Relaxed crystal structures

NbHSe2 (R3m), relaxed in r2SCAN+rVV10:
{"group": "R3m", "cell": {"a": 3.424, "c": 20.055}, "sites": [["Nb", "3a", 0, 0, 0], ["H", "3a", 0, 0, 0.3331], ["Se", "3a", 0, 0, 0.5792], ["Se", "3a", 0, 0, 0.754]]}

TlYSe2 (R3m), relaxed in r2SCAN+rVV10:
{"group": "R3m", "cell": {"a": 4.121, "c": 23.437}, "sites": [["Y", "3a", 0, 0, 0], ["Tl", "3a", 0, 0, 0.1689], ["Se", "3a", 0, 0, 0.4014], ["Se", "3a", 0, 0, 0.5982]]}

TlYSe2 (P63/mmc), relaxed in r2SCAN+rVV10:
{"group": "P6_3/mmc", "cell": {"a": 4.113, "c": 15.792}, "sites": [["Y", "2a", 0, 0, 0], ["Tl", "2b", 0, 0, 0.25], ["Se", "4f", "1/3", "2/3", 0.1018]]}

TlLaSe2 (P63/mmc), relaxed in r2SCAN+rVV10:
{"group": "P6_3/mmc", "cell": {"a": 4.381, "c": 30.531}, "sites": [["Tl", "2a", 0, 0, 0], ["Tl", "2c", "1/3", "2/3", 0.25], ["La", "4f", "1/3", "2/3", 0.6247], ["Se", "4f", "1/3", "2/3", 0.071], ["Se", "4e", 0, 0, 0.1783]]}
